Relaxed structures: amorphous SiO2/HfO2 with an oxide layer of 75% Ga and 25% Ho

Each slab has the added oxide between SiO2 below and HfO2 above. Learned potentials melted, quenched and relaxed it. DFT then relaxed only its middle, for up to 12 steps.

A slab (Ga6Hf24Ho2O108Si24), relaxed in r2SCAN:
164
Lattice="10.5 0 0 0 10.5 0 0 0 29" pbc="T T F"
O 4.413 2.258 5.374
O 3.94 5.146 5.424
O 2.058 3.404 5.563
O 4.41 7.723 5.678
O 2.868 0.084 5.835
O 1.858 6.798 5.833
O 5.436 10.142 5.765
Si 3.628 3.621 5.908
O 9.622 7.086 5.882
O 7.02 7.79 6.04
Si 4.308 0.776 6.123
O 0.536 1.276 6.072
Si 3.434 6.524 6.16
Si 5.616 8.594 6.329
O 0.703 9.109 6.253
O 10.113 3.799 6.404
Si 0.883 2.815 6.492
O 7.891 5.193 6.513
Si 0.564 7.515 6.51
Si 8.194 6.815 6.634
Si 1.424 10.497 6.571
O 8.135 2.381 7.225
Si 8.693 3.921 7.177
O 3.928 3.719 7.497
O 4.317 1.161 7.714
O 3.536 6.479 7.77
O 5.439 8.671 7.946
O 1.507 2.741 8.008
O 0.491 7.145 8.106
O 1.609 0.13 8.193
O 6.822 0.281 8.242
O 8.406 7.182 8.214
Si 7.302 1.797 8.509
Si 4.563 2.6 8.451
O 6.127 2.892 8.549
O 8.848 4.271 8.738
Si 1.221 1.483 8.995
Si 6.03 9.64 9.096
O 10.127 1.493 9.156
Si 9.74 7.282 9.153
Si 3.477 6.014 9.276
O 4.008 2.764 9.935
O 9.736 8.75 9.857
O 7.825 1.812 10.044
O 4.812 10.202 10.006
O 2.213 5.524 10.05
O 6.956 8.803 10.128
Si 8.985 4.662 10.287
O 9.755 6.105 10.287
O 4.651 6.18 10.294
O 1.862 1.566 10.47
Si 9.361 1.836 10.533
O 9.688 3.365 11.026
O 7.533 4.889 10.97
Si 3.154 2.247 11.227
Si 9.774 9.446 11.335
O 9.66 0.57 11.479
Si 4.5 10.124 11.602
Si 6.998 8.604 11.745
O 0.705 9.007 11.875
O 3.332 9.055 11.915
O 3.976 1.083 12.022
Ho 3.321 5.465 12.005
O 2.89 3.451 12.218
O 6.698 7.096 12.218
O 8.516 8.907 12.213
O 5.865 9.615 12.338
Si 7.075 5.536 12.376
Si 2.005 8.589 12.714
O 5.687 4.823 12.928
O 2.122 7.006 12.995
O 8.337 5.272 13.384
O 1.766 9.172 14.201
O 0.697 1.873 14.325
O 0.565 5.048 14.358
Ga 5.626 3.874 14.5
Si 9.46 5.368 14.569
O 5.219 2.204 14.754
Ga 1.055 0.254 15.012
O 9.434 6.953 15.095
Ga 0.944 3.35 15.288
Ho 1.332 7.205 15.317
O 6.241 7.795 15.272
O 3.225 6.19 15.592
O 9.135 4.378 15.756
O 6.071 5.06 15.765
Ga 4.973 6.642 15.773
O 10.11 9.932 15.769
O 2.732 0.438 15.882
Ga 3.825 1.919 15.868
O 2.756 3.48 15.863
Ga 7.87 7.471 15.968
O 0.533 3.24 17.182
O 1.599 8.433 17.189
O 7.886 8.822 17.292
O 0.995 5.891 17.37
O 4.628 1.063 17.455
Hf 2.936 4.873 17.486
O 7.966 6.24 17.457
O 7.906 0.844 17.567
O 4.636 3.703 17.566
O 4.683 6.249 17.629
O 4.548 8.974 17.563
Hf 9.606 10.162 17.627
O 7.908 3.63 17.717
O 0.951 0.575 17.801
Hf 9.681 4.666 17.756
Hf 2.767 10.049 17.809
Hf 6.237 10.107 17.903
Hf 6.306 4.777 17.972
O 2.611 3.364 18.934
Hf 1.118 7.363 18.928
O 9.874 8.56 18.902
Hf 0.926 2.171 19.017
Hf 7.986 2.2 19.124
Hf 4.454 2.304 19.101
Hf 8.09 7.479 19.095
Hf 4.499 7.595 19.144
O 9.775 3.361 19.35
O 6.349 8.646 19.322
O 2.808 6.067 19.366
O 9.748 6.078 19.444
O 2.738 8.627 19.405
O 6.198 0.803 19.522
O 9.65 0.833 19.512
O 2.864 0.852 19.487
O 6.205 3.341 19.471
O 6.363 6.098 19.551
O 1.016 1.969 21.178
O 4.517 1.967 21.176
O 8.018 1.967 21.176
O 1.016 7.22 21.185
O 4.516 7.218 21.18
O 8.021 7.216 21.183
O 1.018 4.694 21.378
O 4.517 4.693 21.376
O 8.02 4.691 21.376
O 1.019 9.942 21.375
O 4.519 9.941 21.373
O 8.022 9.94 21.375
Hf 2.769 0.556 21.661
Hf 6.271 0.554 21.66
Hf 9.77 0.556 21.662
Hf 2.768 5.808 21.668
Hf 6.269 5.805 21.667
Hf 9.769 5.808 21.669
Hf 1.018 3.22 22.764
Hf 4.518 3.217 22.762
Hf 8.019 3.217 22.762
Hf 1.019 8.472 22.768
Hf 4.519 8.47 22.764
Hf 8.021 8.47 22.766
O 2.77 1.925 23.131
O 6.268 1.925 23.13
O 9.766 1.924 23.134
O 2.774 7.176 23.14
O 6.266 7.177 23.135
O 9.767 7.175 23.144
O 2.767 4.366 23.191
O 6.268 4.366 23.189
O 9.768 4.365 23.192
O 2.768 9.618 23.188
O 6.27 9.618 23.187
O 9.771 9.617 23.191

A slab (Ga6Hf24Ho2O108Si24), relaxed in r2SCAN:
164
Lattice="10.5 0 0 0 10.5 0 0 0 29" pbc="T T F"
O 0.461 9.756 5.268
O 0.655 1.933 5.373
O 9.621 7.134 5.463
O 3.019 0.403 5.7
O 9.746 4.379 5.767
Si 1.363 0.512 5.877
Si 9.87 8.713 5.961
O 8.379 9.39 5.951
Si 10.28 2.947 6.358
Si 9.252 5.818 6.411
O 5.738 10.232 6.38
O 7.651 5.815 6.816
O 3.642 8.702 6.819
Si 4.124 10.233 6.758
O 8.962 2.128 6.896
O 4.944 6.432 6.894
Si 7.14 9.61 7.008
O 2.16 6.698 7.357
O 0.056 8.493 7.414
O 1.25 0.537 7.494
Si 3.674 7.267 7.529
Si 6.43 6.566 7.609
O 0.745 3.134 7.673
O 6.796 8.162 7.672
O 10.139 5.967 7.767
Si 0.728 7.141 8.01
O 7.773 0.113 8.122
O 4.055 0.388 8.251
Si 8.644 1.46 8.348
Si 0.999 1.764 8.53
O 6.143 5.999 9.13
O 3.961 7.389 9.124
O 10.062 1.297 9.175
O 7.875 2.591 9.251
O 2.24 1.798 9.542
O 0.798 7.315 9.582
Si 3.379 0.629 9.711
Si 5.175 6.906 10.092
O 2.663 9.804 10.32
O 5.995 8.176 10.668
O 4.468 1.132 10.791
Si 7.848 2.602 10.871
Si 0.556 6.783 11.075
O 7.07 1.223 11.226
O 1.182 5.303 11.225
O 4.518 6.05 11.306
O 9.259 2.713 11.63
O 6.934 3.794 11.559
O 9.577 6.742 11.676
Si 1.859 9.474 11.698
Si 5.628 0.974 11.902
O 1.41 7.92 11.879
O 8.289 9.297 11.909
O 0.636 10.471 11.904
Si 6.757 8.8 11.967
Ga 0.185 1.673 12.185
O 1.582 2.828 12.171
Si 1.419 4.373 12.539
O 5.734 9.971 12.508
Si 4.175 5.744 12.845
Ga 8.946 7.88 12.909
O 2.922 9.501 12.944
O 5.457 2.171 13.022
Si 6.279 3.578 13.025
O 6.996 7.525 13.014
O 2.825 4.968 13.139
O 5.387 4.858 13.487
O 0.254 4.599 13.67
O 4.193 7.176 13.703
O 10.003 1.818 13.955
Ga 9.341 3.549 14.072
Si 3.083 8.374 14.067
O 7.451 3.555 14.2
O 9.587 7.672 14.649
O 1.812 7.6 14.688
Ho 6.245 7.559 15.041
O 3.849 9.183 15.249
O 0.673 9.793 15.217
O 7.119 9.404 15.259
Si 0.452 8.224 15.373
Ga 0.097 0.943 15.454
O 9.299 4.066 15.988
Ga 7.346 0.398 16.109
O 1.4 2.02 16.229
O 7.054 5.878 16.243
O 6.169 1.873 16.268
O 9.02 1.15 16.405
Ga 0.61 3.72 16.447
Hf 7.119 3.766 16.414
O 1.713 5.071 16.774
Si 4.015 8.968 16.827
O 0.372 7.725 16.945
O 5.157 7.847 16.948
Ho 8.978 6.606 17.331
O 4.245 10.386 17.597
O 5.739 4.223 17.838
O 2.851 8.398 17.798
O 7.3 0.231 18.076
O 7.658 2.767 18.107
O 7.45 7.97 18.085
O 0.302 0.194 18.217
O 3.711 2.495 18.213
O 0.206 2.877 18.192
Hf 1.917 6.463 18.156
Hf 5.505 1.467 18.296
O 3.9 5.927 18.31
Hf 1.925 1.55 18.372
Hf 5.915 6.442 18.377
Hf 9.118 1.383 18.519
O 10.476 5.772 18.713
O 7.828 5.534 18.81
Hf 3.969 4.217 19.499
Hf 3.773 9.267 19.649
Hf 7.299 9.258 19.586
O 2.285 0.052 19.714
Hf 7.166 3.963 19.714
Hf 0.249 9.279 19.736
Hf 0.384 4.148 19.768
O 2.149 5.131 19.784
O 5.457 10.47 19.778
O 5.528 7.916 19.949
O 8.989 0.036 19.988
O 5.573 2.624 20.046
O 1.871 2.645 20.088
O 5.583 5.252 20.133
O 1.893 7.951 20.059
O 9.183 8.05 20.07
O 9.059 2.908 20.152
O 0.287 3.858 21.77
O 3.784 3.859 21.767
O 7.286 3.86 21.767
O 0.29 9.111 21.763
O 3.788 9.11 21.765
O 7.29 9.111 21.764
O 0.287 1.331 21.963
O 3.786 1.332 21.96
O 7.289 1.334 21.962
O 0.284 6.583 21.964
O 3.788 6.583 21.963
O 7.285 6.582 21.962
Hf 5.537 2.447 22.249
Hf 2.036 7.696 22.247
Hf 5.536 7.698 22.249
Hf 9.034 7.696 22.25
Hf 2.036 2.446 22.251
Hf 9.038 2.448 22.253
Hf 3.786 10.361 23.349
Hf 7.287 10.361 23.349
Hf 0.285 5.11 23.354
Hf 3.786 5.11 23.352
Hf 7.284 5.11 23.352
Hf 0.287 10.358 23.351
O 2.037 3.815 23.724
O 5.536 3.814 23.722
O 9.038 3.816 23.724
O 2.036 9.065 23.719
O 5.539 9.066 23.72
O 9.037 9.065 23.721
O 2.037 1.006 23.777
O 5.536 1.006 23.774
O 9.036 1.007 23.779
O 2.036 6.256 23.775
O 5.536 6.256 23.776
O 9.033 6.256 23.778

A slab (Ga6Hf24Ho2O108Si24), relaxed in r2SCAN:
164
Lattice="10.5 0 0 0 10.5 0 0 0 29" pbc="T T F"
O 3.448 8.718 5.335
O 0.634 7.739 5.49
O 6.03 9.548 5.465
O 8.596 8.468 5.824
O 4.009 0.845 5.932
Si 4.506 9.771 6.047
O 7.993 0.663 6.097
Si 2.166 7.961 6.061
O 9.42 3.087 6.215
Si 7.485 9.611 6.238
O 9.349 5.873 6.307
O 2.666 6.396 6.287
O 3.148 3.468 6.399
Si 9.773 7.464 6.38
O 10.472 0.589 6.481
Si 9.185 1.55 6.775
Si 3.411 1.947 6.994
Si 9.834 4.478 7.021
Si 2.521 4.906 6.995
O 0.948 4.583 7.169
O 1.863 9.152 7.176
Si 1.078 0.036 7.537
O 4.611 9.432 7.644
O 2.069 1.305 7.652
O 7.209 9.273 7.801
O 10.144 7.732 7.957
O 4.399 2.02 8.292
O 8.902 1.745 8.375
O 3.348 5.159 8.353
O 9.188 4.302 8.509
Si 5.838 8.989 8.599
O 6.655 3.26 8.672
O 0.243 10.16 8.877
O 5.655 7.423 8.987
Si 8.253 3.1 9.074
Si 10.326 8.607 9.294
Si 5.339 2.642 9.426
O 5.944 9.882 9.904
Si 3.55 5.04 9.959
O 1.161 8.155 10.113
O 4.378 3.679 10.224
O 8.991 8.094 10.164
Si 5.923 6.857 10.511
O 5.903 1.743 10.657
O 8.273 3.174 10.667
O 2.11 5.129 10.674
O 9.963 5.729 10.711
O 7.324 5.9 10.697
O 4.531 6.089 10.744
Si 6.481 0.296 11.123
Si 8.78 6.78 11.132
O 8.067 0.258 11.445
Si 0.835 5.587 11.557
O 6.359 7.918 11.631
Si 1.116 8.526 11.703
Ga 7.272 4.081 11.838
O 10.418 9.608 11.807
O 10.059 1.784 12.214
O 1.038 7.01 12.334
O 2.405 9.266 12.305
Si 9.419 0.264 12.407
O 0.562 4.277 12.547
O 5.728 10.276 12.454
O 8.798 6.999 12.699
O 5.854 4.03 12.942
Si 5.903 8.736 12.987
Si 9.943 3.125 13.098
O 8.476 3.82 13.243
O 4.473 8.009 13.228
Ga 4.206 4.313 13.637
Si 3.231 8.926 13.651
O 2.931 2.939 13.827
O 2.862 5.572 13.804
O 9.283 0.017 13.956
Ga 1.54 4.28 14.332
O 6.751 8.727 14.316
Ga 8.977 6.594 14.509
O 3.753 10.203 14.468
O 0.045 2.922 14.603
O 2.33 8.127 14.748
Ga 3.22 1.432 14.87
O 10.442 5.548 14.939
O 7.224 6.078 14.896
Ho 6.963 3.871 15.16
O 4.743 4.679 15.399
O 1.623 0.766 15.47
O 7.709 1.76 15.547
O 4.835 1.916 15.709
Ho 9.871 0.939 15.777
Hf 3.119 6.436 15.831
O 8.909 7.743 16.016
Ga 6.292 0.838 16.145
O 2.007 4.566 16.148
Hf 6.752 7.715 16.089
O 4.754 7.436 16.211
Hf 2.111 9.491 16.366
O 8.452 4.448 16.657
Hf 10.428 4.52 16.734
O 0.228 9.739 17.016
O 6.571 9.771 17.032
Hf 4.258 3.702 17.084
O 1.856 7.466 17.124
O 6.198 3.369 17.39
O 10.454 2.511 17.454
O 2.92 2.473 17.608
O 3.478 9.958 17.595
O 6.685 6.377 17.799
Hf 9.982 8.02 17.791
O 3.667 5.538 17.887
O 10.406 6.007 17.969
O 8.434 0.932 18.426
Hf 7.378 4.522 18.441
O 8.391 8.436 18.735
Si 9.506 2.072 18.768
Hf 5.07 6.589 19.047
Hf 1.793 6.46 19.119
Hf 7.19 9.946 19.115
O 8.876 3.486 19.206
Hf 1.874 2.496 19.256
O 3.379 7.714 19.447
O 1.377 4.477 19.512
Hf 3.848 9.887 19.529
O 5.582 0.573 19.578
O 0.573 7.939 19.604
O 5.775 8.393 19.643
O 0.205 1.389 19.655
O 5.723 4.772 19.657
O 2.993 1.066 19.896
O 1.941 2.823 21.343
O 7.191 2.813 21.344
O 1.944 6.312 21.338
O 7.193 6.316 21.341
O 1.943 9.815 21.342
O 7.194 9.809 21.343
O 4.666 2.813 21.537
O 9.914 2.818 21.534
O 4.668 6.313 21.534
O 9.917 6.315 21.531
O 4.668 9.812 21.534
O 9.919 9.818 21.537
Hf 0.532 1.069 21.827
Hf 5.782 1.062 21.828
Hf 0.534 4.567 21.824
Hf 5.783 4.564 21.827
Hf 0.534 8.064 21.822
Hf 5.786 8.062 21.827
Hf 3.197 2.814 22.925
Hf 8.448 2.815 22.927
Hf 3.199 6.312 22.923
Hf 8.451 6.313 22.924
Hf 3.199 9.811 22.925
Hf 8.449 9.813 22.926
O 1.905 1.07 23.296
O 4.345 1.061 23.35
O 7.154 1.064 23.297
O 1.906 4.57 23.3
O 7.157 4.567 23.297
O 9.598 4.565 23.35
O 1.907 8.064 23.294
O 7.158 8.065 23.301
O 9.599 8.063 23.347
O 9.595 1.066 23.352
O 4.348 4.563 23.351
O 4.348 8.062 23.351

A slab (Ga6Hf24Ho2O108Si24), relaxed in r2SCAN:
164
Lattice="10.5 0 0 0 10.5 0 0 0 29" pbc="T T F"
O 0.962 0.732 5.539
O 6.463 9.793 5.486
O 8.982 10.395 5.546
O 8.366 7.775 5.724
O 3.79 0.089 5.767
O 9.45 2.54 5.787
O 7.145 3.904 5.867
Si 9.97 1.032 6.147
O 9.337 5.275 6.096
Si 7.912 9.303 6.065
O 4.889 5.607 6.17
O 4.597 8.189 6.214
Si 5.062 9.721 6.324
Si 2.286 0.317 6.403
O 4.737 3.018 6.41
Si 8.681 3.822 6.434
Si 5.747 4.28 6.601
Si 9.066 6.73 6.778
Si 4.341 6.861 7.075
O 0.046 7.358 7.108
O 1.889 9.407 7.115
O 2.49 1.681 7.277
O 2.732 6.909 7.42
Si 3.699 2.698 7.599
Si 1.471 7.931 7.672
O 7.829 9.237 7.698
O 9.979 0.842 7.763
O 5.452 10.163 7.863
O 8.011 6.479 8.038
O 8.748 3.639 8.054
O 3.157 4.156 8.14
O 6.177 4.528 8.152
O 5.326 6.929 8.384
O 4.516 2.015 8.818
O 0.675 4.201 8.778
Si 6.609 5.971 8.759
Si 6.807 9.943 8.753
O 7.7 0.694 9.289
Si 9.344 0.806 9.254
Si 9.722 3.69 9.345
O 1.247 8.19 9.275
Si 2.137 4.253 9.39
O 9.765 2.197 9.968
O 6.481 8.886 9.961
O 10.014 10.064 10.031
O 2.129 0.069 10.164
Si 4.104 2.643 10.285
O 2.48 2.93 10.28
O 2.525 5.54 10.277
O 6.979 5.822 10.325
Si 0.974 9.409 10.312
O 9.25 4.649 10.556
O 4.714 4.095 10.729
O 4.714 6.821 10.902
Si 5.408 8.29 11.043
O 4.162 9.281 10.954
Si 3.365 0.126 11.235
Si 3.901 5.475 11.153
O 4.367 1.402 11.258
Si 8.029 5.267 11.438
O 1.004 8.903 11.866
O 8.567 6.559 12.299
O 7.394 4.224 12.514
O 6.102 8.264 12.488
O 2.743 0.141 12.702
O 3.495 5.369 12.699
Si 1.652 9.572 13.217
Si 8.88 6.781 13.867
Ga 5.699 7.618 14.071
O 2.471 8.45 14.112
O 0.632 10.457 14.114
O 10.129 7.696 14.221
Ga 7.791 3.834 14.252
Si 3.462 5.213 14.29
O 9.117 5.265 14.467
O 9.309 2.794 14.673
O 7.527 7.294 14.722
O 3.733 3.72 14.78
O 1.924 5.597 14.803
O 4.691 6.222 14.84
O 8.438 10.435 14.901
O 3.413 0.681 15.178
Ga 1.159 7.364 15.206
Hf 9.993 1.002 15.278
O 5.576 9 15.281
Hf 0.074 4.379 15.598
Ga 2.967 2.329 15.658
O 6.764 3.88 15.744
O 1.101 2.595 15.868
Hf 3.628 9.422 15.925
Hf 7.672 9.075 16.042
O 1.62 8.75 16.368
O 0.176 6.177 16.469
Ho 6.021 5.767 16.838
O 7.124 0.119 17.34
Ho 5.753 2.224 17.318
O 9.209 8.439 17.316
O 9.821 0.742 17.366
O 3.46 2.462 17.427
O 9.782 3.858 17.413
O 4.102 7.935 17.375
O 4.562 0.089 17.491
O 6.733 7.86 17.577
O 1.735 0.594 17.698
O 5.163 4.239 17.868
Hf 0.865 2.401 18.113
O 1.766 4.388 18.148
Hf 0.705 9.353 18.064
Ga 0.63 5.817 18.212
Ga 5.808 9.37 18.27
O 7.543 5.686 18.532
O 1.402 7.374 18.614
O 7.439 2.394 18.756
Hf 8.445 0.571 19.015
Hf 8.322 7.673 19.015
Hf 3.288 0.679 19.111
Hf 3.579 3.907 19.076
Hf 8.55 4.055 19.083
Hf 3.29 7.693 19.173
O 9.843 5.815 19.537
O 7.311 9.385 19.516
O 2.157 9.476 19.455
O 4.747 2.204 19.588
O 2.127 2.313 19.626
O 9.88 2.301 19.562
O 4.126 5.868 19.578
O 9.81 9.396 19.578
O 4.61 9.3 19.669
O 3.421 0.582 21.25
O 8.674 0.588 21.235
O 8.674 4.084 21.236
O 3.424 7.57 21.249
O 8.676 7.582 21.233
O 3.422 4.072 21.256
O 0.699 0.584 21.445
O 5.945 0.584 21.433
O 0.7 4.082 21.448
O 5.947 4.082 21.439
O 0.702 7.584 21.44
O 5.948 7.58 21.429
Hf 4.827 2.332 21.735
Hf 10.083 2.334 21.727
Hf 4.829 5.83 21.734
Hf 10.085 5.834 21.724
Hf 4.831 9.33 21.727
Hf 10.086 9.334 21.724
Hf 2.167 0.58 22.836
Hf 7.415 0.584 22.818
Hf 2.165 4.079 22.84
Hf 7.418 4.084 22.821
Hf 2.166 7.579 22.834
Hf 7.418 7.583 22.816
O 3.458 2.324 23.214
O 8.705 2.338 23.193
O 3.457 5.829 23.209
O 8.706 5.838 23.188
O 3.458 9.325 23.197
O 6.267 9.334 23.248
O 8.705 9.335 23.185
O 1.014 2.331 23.265
O 6.266 2.334 23.255
O 1.014 5.834 23.261
O 6.267 5.837 23.255
O 1.015 9.332 23.262

A slab (Ga6Hf24Ho2O108Si24), relaxed in r2SCAN:
164
Lattice="10.5 0 0 0 10.5 0 0 0 29" pbc="T T F"
O 3.967 4.629 5.321
O 3.258 1.998 5.556
O 1.226 3.705 5.612
O 4.621 7.228 5.654
Si 2.859 3.557 5.916
O 6.643 5.344 5.984
Si 5.016 5.669 6.068
O 6.356 9.007 6.318
O 9.648 1.973 6.384
O 9.304 4.615 6.364
O 8.404 7.239 6.422
O 3.869 9.921 6.373
O 8.76 9.915 6.545
Si 10.417 3.417 6.595
Si 4.815 8.59 6.588
Si 8.084 5.656 6.749
Si 3.644 0.997 6.803
Si 7.81 8.662 6.95
Si 8.967 0.831 7.333
O 5.014 1.647 7.391
O 2.965 3.715 7.527
O 4.716 5.544 7.646
O 2.458 1.23 7.945
O 7.546 1.38 7.891
O 0.539 3.223 8.113
O 4.599 8.04 8.117
O 2.336 6.853 8.301
O 8.011 5.58 8.377
Si 6.07 1.26 8.538
Si 2.073 2.758 8.479
Si 3.93 6.607 8.543
O 9.85 0.458 8.627
O 7.625 8.585 8.583
O 5.637 10.237 8.907
O 10.43 6.488 9.101
O 0.984 8.976 9.193
Si 1.242 7.34 9.372
Si 8.93 6.05 9.684
Si 6.6 9.204 9.726
Si 0.102 10.16 9.75
O 5.94 2.126 9.905
O 4.009 5.873 9.947
O 2.523 2.812 10.008
O 8.522 7.323 10.52
O 5.507 8.267 10.556
O 0.197 3.09 10.839
O 8.938 4.858 10.76
O 1.896 7.132 10.852
O 7.57 9.832 10.854
Si 3.063 6.069 11.222
O 0.142 0.038 11.263
O 7.974 2.56 11.433
Si 1.734 3.234 11.365
Si 6.327 2.552 11.454
Si 9.281 3.509 11.573
O 2.393 4.714 11.758
O 5.697 3.984 11.884
Ga 8.273 8.459 11.881
Si 5.332 7.87 12.102
O 4.267 6.574 12.232
O 5.763 1.495 12.589
O 1.931 2.353 12.672
O 6.84 7.515 12.671
O 9.666 8.778 12.924
Si 0.351 9.848 12.868
O 1.803 9.271 12.995
O 9.735 3.537 13.12
O 4.852 8.748 13.341
Hf 4.899 4.797 13.581
Ga 0.491 2.374 13.787
O 0.052 0.557 14.004
Si 5.079 1.562 14.099
O 3.774 0.692 14.341
O 4.765 3.118 14.46
O 6.324 5.757 14.54
O 3.473 5.723 14.587
Hf 6.425 7.92 14.747
Ho 3.103 9.3 14.688
O 7.506 9.54 14.669
O 6.157 1.16 15.255
O 0.748 3.023 15.492
O 8.842 4.255 15.587
O 0.768 5.686 15.604
Si 7.274 0.16 15.805
Si 10.418 4.376 15.908
Ga 7.505 5.443 15.908
O 4.868 8.233 15.922
O 1.169 9.321 15.928
Ga 10.312 0.118 16.032
O 8.632 1.02 16.044
O 7.924 7.236 16.011
Ga 2.544 5.515 16.054
O 6.964 9.832 17.226
O 6.769 4.552 17.309
O 2.771 4.265 17.404
O 2.857 6.817 17.47
O 9.815 9.413 17.537
O 0.096 1.326 17.555
Ho 8.266 2.868 17.605
O 10.335 4.114 17.563
O 3.027 9.342 17.705
O 10.048 6.907 17.844
Hf 1.176 8.289 17.771
O 3.209 1.712 17.851
O 6.353 1.874 17.879
Hf 4.611 8.052 17.937
Hf 8.304 8.047 17.991
Hf 1.451 2.783 18.071
O 6.444 7.138 18.069
Ga 4.766 2.671 18.324
Hf 3.087 0.173 19.243
Hf 9.99 0.184 19.244
Hf 6.616 0.298 19.191
O 4.799 4.289 19.172
Hf 6.598 5.441 19.183
Hf 2.958 5.466 19.216
O 4.972 9.565 19.226
O 8.342 4.322 19.308
Hf 10.075 5.446 19.27
O 1.199 9.524 19.352
O 8.412 1.548 19.54
O 8.23 9.502 19.481
O 1.329 4.201 19.556
O 4.543 6.793 19.638
O 1.355 1.527 19.72
O 1.363 6.792 19.65
O 8.334 6.787 19.695
O 4.78 1.474 19.803
O 3.056 0.374 21.356
O 6.553 0.376 21.354
O 10.052 0.374 21.351
O 3.056 5.624 21.354
O 6.549 5.625 21.356
O 10.054 5.623 21.352
O 3.057 2.901 21.547
O 6.551 2.902 21.548
O 10.056 2.899 21.547
O 3.056 8.151 21.547
O 6.552 8.152 21.546
O 10.054 8.151 21.546
Hf 1.306 1.785 21.834
Hf 4.803 1.784 21.838
Hf 8.303 1.785 21.836
Hf 1.304 7.036 21.833
Hf 4.804 7.034 21.837
Hf 8.303 7.036 21.835
Hf 3.056 4.371 22.938
Hf 6.553 4.37 22.94
Hf 10.055 4.371 22.935
Hf 3.056 9.62 22.938
Hf 6.555 9.621 22.938
Hf 10.055 9.623 22.936
O 1.3 0.416 23.308
O 4.808 0.415 23.314
O 8.306 0.415 23.311
O 1.301 5.665 23.305
O 4.804 5.664 23.312
O 8.306 5.662 23.306
O 1.307 3.223 23.361
O 4.802 3.22 23.369
O 8.303 3.221 23.362
O 1.307 8.475 23.36
O 4.805 8.472 23.365
O 8.303 8.473 23.362

A slab (Ga6Hf24Ho2O108Si24), relaxed in r2SCAN:
164
Lattice="10.5 0 0 0 10.5 0 0 0 29" pbc="T T F"
O 2.502 4.258 5.184
O 5.231 5.897 5.407
O 10.445 3.09 5.603
Si 3.899 4.96 5.834
O 7.493 2.953 6.028
O 7.966 6.501 6.063
Si 1.437 3.488 6.197
O 4.702 3.563 6.162
Si 9.06 3.06 6.543
Si 6.396 6.218 6.55
O 0.376 6.528 6.576
O 3.147 6.063 6.806
O 2.119 2.193 6.862
Si 6.14 3.351 6.911
Si 9.309 6.097 6.946
O 9.16 4.525 7.188
O 5.918 7.503 7.406
O 6.425 4.864 7.488
Si 1.668 5.991 7.497
O 9.197 1.808 7.576
O 1.319 4.409 7.557
O 5.834 2.175 7.98
O 5.696 10.062 8.145
O 3.481 0.656 8.226
Si 2.323 1.757 8.414
O 9.209 6.753 8.394
Si 5.029 0.92 8.645
Si 6.169 8.598 8.566
O 7.749 8.847 8.757
O 0.892 1.212 8.935
O 1.892 6.64 8.976
Si 9.854 1.72 9.059
O 3.004 2.632 9.656
O 8.956 0.64 9.831
O 9.956 3.123 9.896
Si 9.109 7.062 9.97
O 5.566 8.139 10.015
Si 8.506 9.626 10.001
O 5.095 1.135 10.229
O 9.722 8.576 10.203
Si 1.291 6.201 10.449
O 10.18 6.042 10.577
O 1.638 4.632 10.8
O 7.716 6.943 10.832
Si 4.072 2.241 10.872
Si 0.505 3.482 11.105
O 4.973 3.565 11.225
O 7.458 9.528 11.238
Si 6.63 8.115 11.26
O 1.684 7.437 11.421
O 1.11 2.058 11.578
O 7.565 3.821 12.127
O 0.901 9.938 12.106
O 3.586 1.592 12.267
Si 6.026 3.524 12.461
O 10.206 3.948 12.46
Si 0.899 8.358 12.517
Si 0.583 0.952 12.648
O 5.932 8.021 12.701
O 9.484 1.125 12.822
O 9.935 7.864 12.949
O 6.256 1.956 13.052
Ga 8.308 2.441 13.064
O 1.412 5.73 13.541
Ga 4.643 1.328 13.733
O 5.399 4.395 13.685
Si 0.261 4.673 13.794
O 1.919 8.357 13.855
O 1.435 1.072 14.049
Ga 9.013 7.19 14.344
Si 5.867 7.683 14.302
O 9.492 5.399 14.517
Ga 2.304 10.033 14.542
O 7.214 6.832 14.648
O 4.451 6.984 14.592
O 4.079 10.401 14.775
O 8.268 2.788 14.899
Hf 2.572 6.545 14.941
O 0.559 3.585 14.972
O 4.2 2.507 15.094
Si 4.667 4.083 15.101
O 3.153 4.656 15.234
O 5.987 8.815 15.474
O 9.251 8.23 15.825
O 9.005 0.564 16.04
O 6.367 1.208 15.999
Si 7.884 1.679 16.089
Ho 2.167 2.583 16.177
Hf 9.396 4.059 16.23
O 1.504 9.888 16.152
Ga 10.142 9.721 16.349
O 5.533 4.573 16.368
O 1.856 6.467 16.749
Hf 5.169 10.278 16.682
O 8.731 5.656 17.005
Ho 7.387 7.558 17
O 8.114 2.764 17.329
O 3.593 1.145 17.648
O 0.857 1.479 17.657
O 0.362 3.865 17.655
O 3.731 9.119 17.75
O 6.84 9.61 17.731
O 3.298 3.768 17.848
O 0.123 9.384 18.097
O 5.503 7.051 18.172
Hf 2.016 10.289 18.221
Hf 5.107 5.103 18.256
Hf 1.764 5.261 18.358
O 7.035 4.841 18.802
Ga 8.824 5.556 18.9
O 8.516 7.363 18.918
O 5.997 1.365 19.179
O 3.421 6.068 19.195
O 0.236 6.152 19.221
Hf 0.183 2.358 19.381
Hf 3.552 2.411 19.416
Hf 7.288 2.897 19.409
Hf 4.035 7.991 19.386
O 8.745 1.431 19.521
Hf 7.217 10.27 19.533
Hf 10.335 8.104 19.552
O 1.958 1.129 19.827
O 2.03 8.818 19.799
O 1.856 3.703 19.932
O 5.167 3.714 19.883
O 9.139 3.957 19.918
O 5.487 9.236 20.063
O 8.95 9.426 20.14
O 0.185 2.608 21.647
O 3.683 2.608 21.647
O 7.185 2.61 21.646
O 0.186 7.859 21.649
O 3.684 7.859 21.65
O 7.188 7.859 21.649
O 0.191 5.135 21.844
O 3.69 5.135 21.843
O 7.19 5.137 21.841
O 0.189 10.384 21.843
O 3.689 10.384 21.843
O 7.189 10.385 21.84
Hf 1.939 4.02 22.133
Hf 5.44 4.021 22.131
Hf 8.94 4.022 22.131
Hf 1.938 9.271 22.135
Hf 5.439 9.272 22.132
Hf 8.939 9.271 22.133
Hf 0.19 1.357 23.231
Hf 3.69 1.357 23.231
Hf 7.19 1.358 23.23
Hf 0.191 6.606 23.233
Hf 3.691 6.605 23.233
Hf 7.191 6.606 23.233
O 1.936 2.65 23.606
O 5.437 2.651 23.602
O 8.937 2.651 23.602
O 1.936 7.9 23.608
O 5.437 7.901 23.605
O 8.939 7.901 23.606
O 1.94 0.209 23.657
O 5.441 0.21 23.656
O 8.939 0.209 23.657
O 1.942 5.458 23.658
O 5.442 5.46 23.657
O 8.941 5.46 23.657
